Relaxed surfaces of MgNi4As2 (P42/mnm)

Miller indices refer to the conventional cell with roughly a = 7.0 Å, c = 3.7 Å. A slab's termination, or an adsorbate's site, needn't be the most stable one. Unless it was free, the lattice is the bulk crystal's, which may come from another functional.

A (111) slab (32 As, 16 Mg and 64 Ni atoms), relaxed in r2SCAN with the first 42 atoms held:
112
Lattice="10.1051 0 0 0 12.4596 0 0 0 25.886" pbc="T T F"
Ni 2.966 1.081 10.874
Ni 7.14 1.081 10.874
Ni 2.087 7.311 10.874
Ni 8.018 7.311 10.874
As 5.053 0.274 11.456
As 0 6.504 11.456
As 2.29 3.198 11.594
Mg 5.053 3.198 11.594
As 7.815 3.198 11.594
Mg 0 9.428 11.594
As 2.762 9.428 11.594
As 7.343 9.428 11.594
As 5.053 6.121 11.732
As 0 12.351 11.732
Ni 2.966 5.315 12.313
Ni 7.14 5.315 12.313
Ni 2.087 11.545 12.313
Ni 8.018 11.545 12.313
Ni 1.296 1.505 12.814
Ni 8.809 1.505 12.814
Ni 3.756 7.735 12.814
Ni 6.349 7.735 12.814
Mg 0 4.264 13.071
Mg 5.053 10.494 13.071
Ni 3.756 0.793 13.328
Ni 6.349 0.793 13.328
Ni 1.296 7.023 13.328
Ni 8.809 7.023 13.328
Ni 2.966 3.213 13.83
Ni 7.14 3.213 13.83
Ni 2.087 9.443 13.83
Ni 8.018 9.443 13.83
As 5.053 2.406 14.411
As 0 8.636 14.411
As 2.29 5.33 14.549
Mg 5.053 5.33 14.549
As 7.815 5.33 14.549
Mg 0 11.56 14.549
As 2.762 11.56 14.549
As 7.343 11.56 14.549
As 0 2.024 14.687
As 5.053 8.253 14.687
As 0 4.83 7.094
As 5.053 11.059 7.094
Mg 0 0.72 7.654
Mg 5.053 6.95 7.654
Ni 1.182 3.144 8.181
Ni 8.923 3.144 8.181
Ni 1.912 5.427 8.184
Ni 8.193 5.427 8.184
Ni 3.871 9.374 8.181
Ni 6.234 9.374 8.181
Ni 3.14 11.657 8.184
Ni 6.965 11.657 8.184
As 5.053 4.386 8.369
As 0 10.616 8.369
As 2.411 1.291 8.568
As 7.694 1.291 8.568
As 2.642 7.521 8.568
As 7.463 7.521 8.568
Mg 5.053 1.021 8.809
Mg 0 7.251 8.809
Ni 3.285 3.302 9.422
Ni 6.82 3.302 9.422
Ni 1.768 9.532 9.422
Ni 8.338 9.532 9.422
Ni 3.745 5.722 9.856
Ni 6.36 5.722 9.856
Ni 1.308 11.952 9.856
Ni 8.797 11.952 9.856
Mg 0 2.274 10.32
Mg 5.053 8.504 10.32
Ni 1.288 4.831 10.371
Ni 8.817 4.831 10.371
Ni 3.764 11.061 10.371
Ni 6.341 11.061 10.371
Ni 2.088 1.212 15.288
Ni 8.017 1.212 15.288
Ni 2.965 7.442 15.288
Ni 7.14 7.442 15.288
Ni 1.285 3.69 15.768
Ni 8.82 3.69 15.768
Ni 3.767 9.92 15.768
Ni 6.338 9.92 15.768
Mg 5.053 0.12 15.921
Mg 0 6.35 15.921
Ni 3.733 2.78 16.279
Ni 6.373 2.78 16.279
Ni 1.32 9.01 16.279
Ni 8.785 9.01 16.279
Ni 3.213 5.214 16.689
Ni 6.892 5.214 16.689
Ni 1.84 11.444 16.689
Ni 8.266 11.444 16.689
Mg 0 1.092 17.336
Mg 5.053 7.322 17.336
As 2.847 0.939 17.6
As 7.258 0.939 17.6
As 5.053 4.196 17.571
As 2.206 7.169 17.6
As 7.899 7.169 17.6
As 0 10.426 17.571
Ni 1.897 2.939 17.916
Ni 8.208 2.939 17.916
Ni 1.164 5.187 17.905
Ni 8.941 5.187 17.905
Ni 3.156 9.169 17.916
Ni 6.95 9.169 17.916
Ni 3.888 11.416 17.905
Ni 6.217 11.416 17.905
As 0 3.505 19.042
As 5.053 9.734 19.042
